Relaxed crystal structures

InNbF6 (R-3), relaxed in r2SCAN:
{"group": "R-3", "cell": {"a": 5.414, "c": 18.01}, "sites": [["In", "3a", 0, 0, 0], ["Nb", "3b", 0, 0, 0.5], ["F", "18f", -0.0152, 0.2781, 0.5619]]}

KIn7Nb8F48 (R-3), relaxed in r2SCAN:
{"group": "R-3", "cell": {"a": 10.839, "c": 35.885}, "sites": [["K", "3a", 0, 0, 0], ["In", "3b", 0, 0, 0.5], ["In", "9d", 0.5, 0, 0.5], ["In", "9e", 0.5, 0, 0], ["Nb", "6c", 0, 0, 0.2499], ["Nb", "18f", 0.003, 0.5, 0.7493], ["F", "18f", 0.0003, 0.356, 0.2209], ["F", "18f", 0.0057, 0.3551, 0.7197], ["F", "18f", 0.0092, 0.8622, 0.2187], ["F", "18f", 0.009, 0.8619, 0.719], ["F", "18f", 0.0246, 0.8263, 0.5517], ["F", "18f", 0.0256, 0.1833, 0.1137], ["F", "18f", 0.0275, 0.8344, 0.0499], ["F", "18f", 0.0313, 0.1884, 0.6149]]}

AuIn7Nb8F48 (R-3), relaxed in r2SCAN:
{"group": "R-3", "cell": {"a": 10.791, "c": 35.632}, "sites": [["Au", "3a", 0, 0, 0], ["In", "3b", 0, 0, 0.5], ["In", "9d", 0.5, 0, 0.5], ["In", "9e", 0.5, 0, 0], ["Nb", "6c", 0, 0, 0.2496], ["Nb", "18f", 0.0123, 0.5019, 0.7483], ["F", "18f", 0.0058, 0.3199, 0.0534], ["F", "18f", 0.0078, 0.6496, 0.7766], ["F", "18f", 0.0103, 0.8621, 0.7191], ["F", "18f", 0.0131, 0.8638, 0.2181], ["F", "18f", 0.0213, 0.1751, 0.114], ["F", "18f", 0.0269, 0.847, 0.0485], ["F", "18f", 0.0307, 0.8251, 0.5518], ["F", "18f", 0.0423, 0.1984, 0.6172]]}

MgIn7Nb8F48 (R-3), relaxed in PBEsol:
{"group": "R-3", "cell": {"a": 12.161, "c": 31.226}, "sites": [["Mg", "3a", 0, 0, 0], ["In", "3b", 0, 0, 0.5], ["In", "9d", 0.5, 0, 0.5], ["In", "9e", 0.5, 0, 0], ["Nb", "6c", 0, 0, 0.2493], ["Nb", "18f", 0.0306, 0.5142, 0.7435], ["F", "18f", 0.0036, 0.1297, 0.786], ["F", "18f", 0.0073, 0.1313, 0.2845], ["F", "18f", 0.0081, 0.6482, 0.2774], ["F", "18f", 0.0124, 0.2728, 0.9037], ["F", "18f", 0.0348, 0.1965, 0.12], ["F", "18f", 0.0689, 0.2603, 0.6338], ["F", "18f", 0.0742, 0.9187, 0.0375], ["F", "18f", 0.1051, 0.8831, 0.5519]]}

InNbF6 (Fm-3m), relaxed in HSE06:
{"group": "Fm-3m", "cell": {"a": 9.466}, "sites": [["In", "4a", 0, 0, 0], ["Nb", "4b", 0.5, 0.5, 0.5], ["F", "24e", 0.2996, 0, 0]]}

AuNbF6 (R-3), relaxed in r2SCAN:
{"group": "R-3", "cell": {"a": 5.115, "c": 17.164}, "sites": [["Au", "3a", 0, 0, 0], ["Nb", "3b", 0, 0, 0.5], ["F", "18f", 0.0071, 0.3064, 0.565]]}

AuF (Fm-3m), relaxed in r2SCAN:
{"group": "Fm-3m", "cell": {"a": 4.981}, "sites": [["Au", "4a", 0, 0, 0], ["F", "4b", 0.5, 0.5, 0.5]]}

AgIn7Nb8F48 (R-3), relaxed in r2SCAN:
{"group": "R-3", "cell": {"a": 10.87, "c": 35.204}, "sites": [["Ag", "3a", 0, 0, 0], ["In", "3b", 0, 0, 0.5], ["In", "9d", 0.5, 0, 0.5], ["In", "9e", 0.5, 0, 0], ["Nb", "6c", 0, 0, 0.2497], ["Nb", "18f", 0.0135, 0.5019, 0.7477], ["F", "18f", 0.0042, 0.3192, 0.0533], ["F", "18f", 0.011, 0.6511, 0.7755], ["F", "18f", 0.0117, 0.8639, 0.7187], ["F", "18f", 0.0148, 0.8657, 0.2178], ["F", "18f", 0.0216, 0.1736, 0.1135], ["F", "18f", 0.0308, 0.8481, 0.0463], ["F", "18f", 0.0342, 0.8251, 0.5513], ["F", "18f", 0.0456, 0.1983, 0.6179]]}

CuIn7Nb8F48 (R-3), relaxed in r2SCAN:
{"group": "R-3", "cell": {"a": 11.314, "c": 32.775}, "sites": [["Cu", "3a", 0, 0, 0], ["In", "3b", 0, 0, 0.5], ["In", "9d", 0.5, 0, 0.5], ["In", "9e", 0.5, 0, 0], ["Nb", "6c", 0, 0, 0.2495], ["Nb", "18f", 0.0289, 0.5075, 0.7445], ["F", "18f", 0.005, 0.6924, 0.9472], ["F", "18f", 0.0064, 0.7027, 0.1027], ["F", "18f", 0.0167, 0.8723, 0.7167], ["F", "18f", 0.022, 0.8752, 0.2154], ["F", "18f", 0.024, 0.1669, 0.1146], ["F", "18f", 0.0388, 0.8701, 0.0394], ["F", "18f", 0.0576, 0.8313, 0.5505], ["F", "18f", 0.0687, 0.2212, 0.6254]]}

NaIn7Nb8F48 (R-3), relaxed in r2SCAN:
{"group": "R-3", "cell": {"a": 11.137, "c": 33.905}, "sites": [["Na", "3a", 0, 0, 0], ["In", "3b", 0, 0, 0.5], ["In", "9d", 0.5, 0, 0.5], ["In", "9e", 0.5, 0, 0], ["Nb", "6c", 0, 0, 0.2496], ["Nb", "18f", 0.0205, 0.5035, 0.7464], ["F", "18f", 0.0001, 0.3181, 0.0542], ["F", "18f", 0.0102, 0.6989, 0.1054], ["F", "18f", 0.0154, 0.8694, 0.7176], ["F", "18f", 0.0185, 0.8712, 0.2166], ["F", "18f", 0.0231, 0.1705, 0.1142], ["F", "18f", 0.0425, 0.864, 0.0423], ["F", "18f", 0.0476, 0.8279, 0.5496], ["F", "18f", 0.0575, 0.2082, 0.6208]]}

LiIn7Nb8F48 (R-3), relaxed in r2SCAN:
{"group": "R-3", "cell": {"a": 11.354, "c": 32.262}, "sites": [["Li", "3a", 0, 0, 0], ["In", "3b", 0, 0, 0.5], ["In", "9d", 0.5, 0, 0.5], ["In", "9e", 0.5, 0, 0], ["Nb", "6c", 0, 0, 0.2491], ["Nb", "18f", 0.0329, 0.5086, 0.7437], ["F", "18f", 0.002, 0.7046, 0.1], ["F", "18f", 0.0079, 0.691, 0.9456], ["F", "18f", 0.0173, 0.8732, 0.7165], ["F", "18f", 0.024, 0.877, 0.2145], ["F", "18f", 0.0252, 0.1656, 0.1156], ["F", "18f", 0.0481, 0.8842, 0.0376], ["F", "18f", 0.0641, 0.8341, 0.55], ["F", "18f", 0.0739, 0.2262, 0.6272]]}
